Relaxed surfaces of AgBa2LaF8 (I4/mmm)

Miller indices refer to the conventional cell with roughly a = 6.1 Å, c = 11.7 Å. A slab's termination, or an adsorbate's site, needn't be the most stable one. Unless it was free, the lattice is the bulk crystal's, which may come from another functional.

A (112) slab (3 Ag, 6 Ba, 24 F and 3 La atoms), relaxed in r2SCAN:
36
Lattice="7.322 0 0 0 8.5054 0 0 0 24.7584" pbc="T T F"
F 6.085 2.516 7.989
F 6.085 5.99 7.989
F 2.184 4.253 8.114
F 2.319 0 8.258
Ba 3.648 2.115 8.857
Ba 3.648 6.391 8.857
La 7.232 4.253 9.009
Ag 0.088 0 9.095
F 1.116 2.28 9.774
F 1.116 6.226 9.774
F 5.012 0 9.864
F 4.903 4.253 9.894
F 7.251 4.253 11.417
F 3.696 1.927 11.472
F 3.696 6.578 11.472
F 7.161 0 11.615
La 4.852 0 12.379
Ba 1.191 2.123 12.379
Ag 4.852 4.253 12.379
Ba 1.191 6.382 12.379
F 2.543 0 13.144
F 6.008 1.927 13.286
F 2.453 4.253 13.342
F 6.008 6.578 13.286
F 4.692 0 14.895
F 4.801 4.253 14.864
F 1.266 2.28 14.984
F 1.266 6.226 14.984
Ag 2.294 0 15.664
La 2.472 4.253 15.749
Ba 6.056 2.115 15.902
Ba 6.056 6.391 15.902
F 0.063 0 16.501
F 0.198 4.253 16.644
F 3.619 2.516 16.769
F 3.619 5.99 16.769

A (111) slab (6 Ag, 12 Ba, 48 F and 6 La atoms), relaxed in r2SCAN with the first 28 atoms held:
72
Lattice="8.5054 0 0 -4.2527 12.6567 0 0 0 27.9356" pbc="T T F"
F 0 10.66 11.786
F 2 4.289 11.905
F 6.506 4.289 11.905
F 4.253 10.575 12.025
La 0 5.614 12.378
Ag 4.253 5.614 12.378
F 4.253 0.652 12.731
F -2 6.938 12.85
F 2 6.938 12.85
F 0 0.567 12.97
Ba 2.126 2.092 13.379
Ba 6.379 2.092 13.379
F 0 3.618 13.789
F -2.253 9.903 13.908
F 2.253 9.903 13.908
F 4.253 3.532 14.027
Ag 0 11.228 14.381
La 4.253 11.228 14.381
F 0 6.266 14.734
F -2.253 12.552 14.853
F 2.253 12.552 14.853
F 4.253 6.181 14.972
Ba -2.126 7.706 15.382
Ba 2.126 7.706 15.382
F 4.253 9.231 15.792
F 2.253 2.861 15.911
F 6.252 2.861 15.911
F 0 9.146 16.03
F 2.631 5.38 7.738
F 5.874 5.38 7.738
La 4.253 6.765 8.591
Ag 0 7.097 8.686
F -2.203 7.972 8.844
F 2.203 7.972 8.844
F 4.253 1.889 8.948
F 0 2.005 9.048
Ba 2.093 3.42 9.34
Ba 6.412 3.42 9.34
F -1.895 11.399 9.866
F 1.895 11.399 9.866
F 4.253 4.907 10.006
F 0 4.991 9.955
La 0 12.648 10.443
Ag 0 0.07 10.473
F 4.253 7.683 10.774
F 2.283 1.354 10.896
F 6.223 1.354 10.896
F 0 7.666 11.052
Ba -2.128 9.196 11.282
Ba 2.128 9.196 11.282
La 4.253 4.175 16.401
Ag 0 4.111 16.619
F 0 11.834 16.81
F 4.253 11.778 16.793
F 2.289 5.561 16.919
F 6.216 5.561 16.919
Ba 2.105 0.66 17.403
Ba 6.4 0.66 17.403
F 4.253 2.151 17.737
F 0 1.999 17.827
F -1.996 8.52 17.881
F 1.996 8.52 17.881
Ag 4.253 9.732 18.259
La 0 9.901 18.287
F 4.253 4.969 18.776
F 0 5.142 18.963
F -1.773 11.233 18.958
F 1.773 11.233 18.958
Ba -2.139 6.425 19.33
Ba 2.139 6.425 19.33
F 4.253 7.852 19.753
F 0 8.03 19.824

A (213) slab (5 Ag, 10 Ba, 40 F and 5 La atoms), relaxed in r2SCAN with the first 23 atoms held:
60
Lattice="7.322 0 0 2.47 13.2195 0 0 0 27.3332" pbc="T T F"
F 7.305 3.464 11.571
F 8.467 10.169 11.704
Ba 1.191 1.146 11.996
F 5.016 12.1 12.222
F 3.707 5.586 12.355
Ag 4.852 3.198 12.553
F 5.997 0.809 12.751
F 7.158 7.514 12.884
Ba 1.191 5.25 13.11
F 3.707 9.446 13.402
F 2.399 2.931 13.535
La 4.852 7.302 13.667
F 7.305 11.673 13.798
F 5.997 5.158 13.931
Ba 8.513 9.354 14.223
F 2.546 7.09 14.449
F 1.237 0.575 14.582
Ag 4.852 11.406 14.78
F 5.997 9.018 14.978
F 4.688 2.504 15.111
Ba 6.043 0.239 15.337
F 1.237 4.435 15.629
F 2.399 11.14 15.762
F 6.124 2.642 7.823
F 2.191 4.307 8.438
Ag 6.832 0.502 8.633
F 5.998 5.93 8.598
Ba 3.688 2.126 8.702
F 7.211 13.021 9.033
La 7.248 4.174 9.308
F 1.16 1.931 9.361
F 2.378 8.396 9.622
Ba 3.634 6.209 9.77
F 4.934 3.84 10.081
F 6.175 10.534 10.247
F 8.39 5.861 10.49
Ag 7.406 8.316 10.523
F 9.642 12.468 10.588
Ba 3.699 10.187 10.916
F 3.666 1.241 11.067
F 4.942 7.895 11.221
La 7.265 12.255 11.47
F 4.871 6.69 15.945
La 2.408 2.329 16.024
F 3.515 0.043 16.103
Ba 6.033 4.362 16.523
F 7.389 2.133 16.579
F 8.448 8.803 16.723
Ag 2.297 6.352 17.008
F 3.519 4.185 17.064
F 4.72 10.685 17.166
Ba 5.991 8.384 17.618
F 7.297 6.208 17.749
F 8.419 12.478 17.802
La 2.358 10.426 18.045
F 2.685 1.572 18.187
F 3.438 8.343 18.293
Ba 5.924 12.446 18.611
F 7.439 10.187 18.956
F 3.701 11.482 19.573

A (101) slab (4 Ag, 8 Ba, 32 F and 4 La atoms), relaxed in r2SCAN:
48
Lattice="7.322 0 0 -2.382 10.9672 0 0 0 26.5391" pbc="T T F"
Ag 7.041 0.123 8.479
F 6.176 2.227 8.734
F 2.491 10.375 8.717
F -0.134 4.8 8.792
F 1.194 7.928 8.762
Ba 3.761 1.641 9.328
Ba -1.073 7.04 9.29
F 1.253 1.179 9.885
F 4.877 9.246 9.863
F 3.751 6.777 10.048
F 2.367 3.665 10.071
La 2.448 8.726 10.512
La 0.036 3.343 10.557
F 5.034 2.779 11.22
F 1.332 10.853 11.196
F -1.125 5.396 11.292
F 0.136 8.215 11.278
Ba 3.665 4.964 11.951
Ba -1.157 10.395 11.971
F 0.035 1.726 12.417
F 3.648 9.789 12.4
F 1.143 4.358 12.496
F 2.421 7.24 12.483
Ag 4.864 1.116 13.253
Ag -0.012 6.593 13.286
F 3.709 3.351 14.043
F 2.431 0.469 14.056
F 4.817 5.983 14.122
F -1.178 8.887 14.139
Ba 1.187 2.745 14.588
Ba 3.627 8.281 14.568
F 5.977 2.313 15.247
F -0.182 4.929 15.319
F 1.138 7.823 15.343
F 2.334 10.461 15.261
La 4.816 4.366 15.982
La 0.022 9.95 16.027
F 1.101 0.932 16.491
F 2.485 4.044 16.468
F 3.599 6.53 16.654
F 4.915 9.43 16.676
Ba 5.925 0.669 17.249
Ba 1.091 6.068 17.212
F 4.986 2.909 17.748
F 5.998 5.481 17.805
F -0.021 8.301 17.822
F 1.276 10.748 17.777
Ag 5.133 7.585 18.06
